Relaxed structures: amorphous Hf61Zr24Si15 oxide

A learned potential made each cell by melting and quenching, and DFT then relaxed it at 0 K.

A cell of the glass, with its volume free (Hf20O66Si5Zr8), relaxed in r2SCAN+rVV10:
99
Lattice="10.7873 0 0 0 10.7873 0 0 0 10.7873" pbc="T T T"
O 2.599 5.858 0
O 9.714 1.591 0.166
Hf 5.574 2.305 0.282
O 10.58 6.004 0.444
O 6.482 8.88 0.42
Si 8.073 9.125 0.444
O 7.915 5.481 0.533
O 3.646 9.206 0.633
O 1.294 8.318 0.81
O 8.862 7.822 1.016
O 5.003 5.932 1.057
O 5.148 0.523 1.198
O 7.311 2.435 1.321
O 8.333 10.451 1.321
Hf 2.975 7.187 1.39
O 0.122 10.407 1.407
Si 9.642 0.644 1.457
O 9.682 3.861 1.604
O 5.01 3.425 2.001
Zr 9.383 5.946 2.081
Si 4.74 4.971 2.386
O 3.194 5.323 2.719
Zr 0.501 8.884 2.714
Hf 4.443 9.979 2.67
O 4.296 7.884 2.808
O 9.581 1.385 2.907
O 1.728 7.34 3.027
Zr 6.23 1.966 3.309
O 0.302 4.988 3.396
O 9.832 7.643 3.42
O 2.522 9.935 3.441
Hf 9.964 3.377 3.549
O 8.435 4.869 3.563
O 5.68 5.546 3.584
O 4.712 0.84 3.759
O 5.91 9.316 3.911
Hf 1.911 5.755 4.339
O 7.468 0.801 4.398
Hf 5.253 7.373 4.502
O 0.322 10.15 4.484
O 0.489 2.145 4.652
O 6.067 3.263 4.683
O 7.305 7.182 4.802
Si 1.89 10.162 4.941
Hf 9.468 0.854 5.117
Hf 7.147 4.874 5.151
O 8.965 2.973 5.312
O 3.475 6.526 5.437
Zr 9.241 7.56 5.413
O 8.775 9.702 5.41
O 2.533 4.132 5.563
O 0.539 6.694 5.567
Zr 6.675 10.138 5.679
O 2.55 0.535 5.877
O 2.26 8.934 5.968
Zr 1.674 2.46 6.202
O 5.007 8.657 6.196
O 8.791 5.711 6.32
O 5.71 5.948 6.281
O 5.206 0.434 6.812
O 7.749 0.682 7.033
O 10.358 0.746 6.962
O 7.147 3.702 7.017
Hf 3.918 5.04 6.988
O 10.227 8.461 7.061
O 7.479 8.782 7.223
O 0.217 3.322 7.295
Hf 9.118 3.959 7.341
Hf 1.257 7.5 7.283
Hf 3.689 9.885 7.271
O 4.517 3.187 7.395
Hf 6.202 2.043 7.692
Hf 6.039 7.468 7.678
Hf 9.162 9.995 7.786
O 2.172 5.715 7.914
O 2.015 1.906 8.215
O 2.245 8.888 8.5
O 4.859 5.974 8.671
O 4.961 8.864 8.671
O 8.872 2.457 8.799
Hf 0.017 1.77 9.038
O 0.184 7.028 8.962
O 9.242 4.974 9.118
O 3.559 0.172 9.184
O 7.256 6.844 9.163
O 10.73 10.44 9.189
O 6.077 1.001 9.525
Si 2.845 1.622 9.569
O 8.649 9.07 9.684
O 6.528 3.674 9.845
Hf 1.099 5.299 9.751
Hf 9.195 6.86 9.91
O 0.531 3.447 10.007
O 3.784 2.724 10.2
Hf 6.102 5.577 10.217
Zr 1.546 9.791 10.24
Hf 5.159 10.03 10.286
O 1.688 1.043 10.561
Zr 8.667 3.442 10.724

A cell of the glass, with its volume free (Hf21O68Si5Zr8), relaxed in r2SCAN+rVV10:
102
Lattice="10.6911 0 0 0 10.6911 0 0 0 10.6911" pbc="T T T"
Si 7.94 3.5 0.024
Hf 4.655 2.355 0.15
O 8.593 5.016 0.107
O 5.914 6.093 0.153
O 6.807 10.116 0.197
O 0.632 1.965 0.377
O 6.387 3.437 0.418
O 3.107 5.927 0.363
O 9.694 10.431 0.575
O 2.904 3.382 0.665
O 4.838 8.281 0.745
O 8.809 2.316 0.763
O 3.62 0.68 0.892
O 7.862 7.201 1.217
O 1.579 9.417 1.157
Zr 2.942 7.872 1.32
Hf 8.387 9.182 1.444
Hf 10.014 5.93 1.549
O 0.704 4.458 1.639
O 10.151 8.094 1.632
Hf 5.191 10.173 1.555
O 5.727 1.491 1.861
Hf 5.895 6.885 2.122
Hf 10.318 2.689 2.192
Hf 2.613 4.911 2.229
Zr 2.19 0.253 2.418
O 1.442 6.792 2.486
O 9.114 4.255 2.608
O 4.002 6.466 2.644
O 6.546 9.024 2.572
O 3.659 9.414 2.701
O 6.359 4.894 2.772
O 1.464 2.138 3.047
O 3.912 3.496 3.067
Zr 5.83 2.945 3.227
O 9.535 1.401 3.463
O 8.958 9.379 3.478
O 9.591 6.454 3.589
Hf 0.206 7.977 3.68
O 0.834 9.941 3.661
O 6.893 7.036 3.943
Zr 7.93 5.233 4.047
O 3.2 0.709 4.187
O 2.046 4.664 4.284
O 6.341 0.245 4.356
O 7.437 3.129 4.431
Hf 7.221 8.999 4.58
Hf 2.81 2.69 4.723
Hf 10.034 0.066 4.798
O 5.022 2.217 5.145
O 1.678 7.594 5.387
Hf 4.617 10.668 5.441
O 10.187 8.556 5.598
Hf 7.28 1.563 5.748
O 4.637 6.154 5.696
O 5.393 8.814 5.707
Hf 2.772 5.745 5.822
O 8.311 10.324 5.9
O 1.146 2.32 5.973
O 7.395 5.39 5.999
O 9.273 1.935 6.081
O 7.814 7.861 6.194
O 3.395 3.8 6.42
O 0.688 10.355 6.406
Si 0.962 8.631 6.53
Hf 6.041 7.004 6.74
O 3.444 1.014 6.819
Si 10.5 2.708 6.785
O 5.941 0.547 6.989
O 6.661 3.005 7.103
O 10.048 4.244 7.087
O 2.445 9.091 7.366
Zr 4.706 2.553 7.491
Hf 7.968 4.47 7.641
O 1.971 5.95 7.622
Hf 8.848 8.845 7.584
Zr 1.739 0.669 7.883
O 0.13 8.061 7.912
O 0.065 1.926 8.199
O 4.31 7.242 8.224
O 6.434 5.672 8.409
O 8.932 6.173 8.383
O 6.878 8.339 8.43
O 8.369 10.687 8.537
Zr 0.319 5.729 8.633
Si 3.369 8.537 8.616
O 4.367 9.747 8.927
Hf 6.289 10.346 8.914
O 4.468 3.823 9.142
O 8.322 3.017 9.176
O 0.547 10.422 9.246
O 5.434 1.458 9.292
O 2.611 1.974 9.253
O 0.975 4.099 9.53
Hf 4.442 5.715 9.607
Zr 9.618 1.12 9.805
O 2.373 8.179 9.839
O 8.962 8.409 9.838
Hf 7.641 6.806 9.868
Si 1.733 2.912 10.294
O 0.215 6.624 10.439
Hf 0.29 8.755 10.398

A cell of the glass, with its volume free (Hf20O66Si5Zr8), relaxed in r2SCAN+rVV10:
99
Lattice="10.4944 0 0 0 10.4944 0 0 0 10.4944" pbc="T T T"
Zr 8.056 8.04 0.141
O 1.066 10.326 0.07
O 6.048 7.204 0.169
O 10.482 4.132 0.288
O 5.337 0.075 0.352
O 8.411 1.549 0.479
Hf 4.614 2.156 0.836
Zr 6.585 5.372 0.825
O 2.763 3.101 0.932
O 8.812 6.115 1.011
O 10.219 8.446 1.052
Hf 9.786 0.026 1.301
Hf 9.139 3.174 1.442
O 0.447 1.896 1.481
O 1.709 7.071 1.542
O 4.964 4.217 1.699
Zr 2.824 5.388 1.659
O 7.872 9.464 1.655
O 3.521 0.995 2.279
O 7.503 4.116 2.282
O 5.873 1.869 2.414
O 6.894 6.785 2.5
O 4.059 6.614 2.617
Hf 1.986 2.201 2.758
O 8.982 1.525 2.851
Hf 0.704 8.075 3.039
O 9.983 4.365 3.082
O 0.35 10.104 3.052
O 2.122 4.129 3.268
Hf 8.572 5.797 3.267
O 5.149 8.935 3.25
Hf 7.227 8.538 3.428
O 9.161 7.72 3.484
Hf 5.811 3.661 3.587
Si 3.94 7.875 3.612
Zr 4.964 0.536 3.723
O 2.612 8.815 3.658
O 7.007 0.048 4.002
Si 8.198 1.167 4.2
O 1.483 6.566 4.243
O 7.001 5.129 4.53
O 1.909 1.557 4.566
O 4.562 2.321 4.593
O 7.377 2.518 4.653
Hf 0.78 4.788 4.785
O 4.541 4.804 4.765
Hf 0.705 0.085 5.098
O 9.188 0.451 5.242
O 4.046 7.367 5.2
O 9.4 5.716 5.268
O 6.732 7.82 5.308
O 0.513 8.619 5.378
O 10.041 3.235 5.577
Zr 8.192 3.993 5.887
O 5.139 10.316 5.853
Hf 5.693 6.088 5.993
Hf 2.2 7.789 6.111
Hf 3.853 3.511 6.232
O 1.845 3.932 6.329
O 2.607 9.83 6.39
O 5.942 3.838 6.719
O 0.932 6.304 6.737
Si 3.906 0.178 6.878
O 0.478 0.874 6.941
O 8.578 8.62 7.046
O 3.685 1.732 7.128
O 7.615 5.642 7.099
Zr 6.603 9.13 7.111
Hf 9.437 6.781 7.215
O 3.864 5.259 7.422
Hf 0.128 2.85 7.514
O 8.46 2.978 7.617
O 5.516 7.422 7.551
O 7.578 0.431 7.836
Hf 9.65 10.219 7.992
O 2.703 7.401 8.179
O 10.134 4.83 8.252
O 4.578 10.026 8.27
Hf 1.894 5.362 8.36
O 0.316 8.626 8.356
Zr 6.804 3.736 8.563
O 1.778 3.31 8.743
O 10.255 1.598 9.09
O 8.792 6.721 9.176
Hf 4.539 6.856 9.214
O 6.794 8.978 9.219
O 5.635 5.088 9.488
O 5.977 2.32 9.749
Zr 7.139 0.475 9.829
O 0.644 6.34 9.776
O 3.298 1.033 9.942
O 8.973 9.862 9.889
Si 4.114 10.115 9.867
Si 9.67 5.396 9.963
O 8.107 4.318 10.123
O 3.148 5.659 10.144
Hf 1.313 8.265 10.137
Hf 1.445 1.902 10.152
O 3.453 8.693 10.241

A cell of the glass, with its volume free (Hf21O68Si5Zr8), relaxed in r2SCAN+rVV10:
102
Lattice="10.8899 0 0 0 10.8899 0 0 0 10.8899" pbc="T T T"
O 1.825 4.19 0.09
Hf 8.663 5.184 0.148
O 6.904 9.596 0.105
O 0.33 10.412 0.085
O 8.763 7.362 0.231
O 9.561 3.231 0.261
Hf 4.816 9.953 0.323
Hf 5.232 5.216 0.471
O 0.896 1.828 0.744
O 2.965 9.561 0.962
O 1.382 6.794 1.218
O 5.226 8.057 1.259
Hf 0.352 3.688 1.386
Zr 7.304 8.079 1.508
O 7.086 5.937 1.581
Zr 3.211 7.689 1.735
O 9.597 0.58 1.751
O 3.142 2.195 1.832
O 9.855 5.277 1.927
O 5.349 3.616 1.955
O 3.906 5.68 1.991
Hf 0.682 10.726 2.015
O 4.848 10.873 2.511
O 0.717 8.88 2.665
O 1.491 4.597 2.833
Zr 0.052 7.043 2.758
Si 3.615 1.062 2.914
O 7.097 9.458 2.933
O 7.072 1.221 2.975
O 8.968 7.444 2.976
Hf 3.447 4.018 3.053
O 10.62 2.886 3.237
O 8.01 3.561 3.267
O 2.294 0.26 3.408
Si 6.288 10.726 3.394
Hf 9.129 1.588 3.467
Hf 8.192 5.62 3.472
O 3.573 8.187 3.633
Hf 6.15 3.02 3.654
O 10.622 0.216 3.951
O 4.309 2.028 4.006
O 4.949 4.577 4.325
O 6.741 6.514 4.41
O 0.709 6.342 4.554
Hf 0.509 4.187 4.661
O 2.501 3.823 4.981
O 6.152 10.843 4.984
O 9.348 4.977 5.057
Si 3.265 8.374 5.187
Hf 1.123 10.65 5.306
O 8.671 1.434 5.419
O 1.648 8.68 5.435
Zr 5.379 5.997 5.736
O 6.396 2.906 5.782
O 0.579 2.238 5.876
O 3.382 6.878 5.88
O 4.136 9.443 5.992
O 2.53 0.662 6.386
Hf 6.92 0.981 6.461
O 0.556 4.844 6.649
Hf 1.218 6.752 6.577
Hf 2.503 2.673 6.673
O 7.178 5.638 6.943
O 0.127 10.473 6.991
O 4.434 1.893 7.098
Si 5.448 3.18 7.115
O 4.593 4.506 7.067
Hf 9.276 5.116 7.094
Hf 10.003 1.512 7.159
O 10.248 7.012 7.351
O 5.485 7.25 7.436
O 8.392 0.361 7.644
O 9.311 3.287 7.68
Zr 3.901 10.552 7.711
O 5.979 10.741 7.899
O 2.537 8.935 8.06
O 6.505 2.694 8.242
O 2.279 6.245 8.273
Si 6.849 6.598 8.329
O 7.631 8.079 8.47
O 2.239 3.03 8.56
Hf 3.934 7.437 8.713
O 10.805 1.192 8.979
O 8.303 5.815 8.991
Zr 0.891 10.041 9.04
Hf 7.56 10.039 9.092
O 2.576 0.419 9.239
Hf 9.634 7.58 9.3
O 9.516 9.617 9.316
O 4.644 9.213 9.39
O 5.821 6.3 9.614
O 0.692 8.001 9.642
O 10.464 5.629 10.06
O 7.837 1.057 10.204
Zr 6.244 2.358 10.206
Hf 1.51 6.07 10.181
Zr 2.76 2.318 10.339
O 4.454 3.618 10.313
O 3.5 6.712 10.566
O 4.758 1.029 10.654
Hf 9.834 1.224 10.71
O 6.983 4.083 10.796
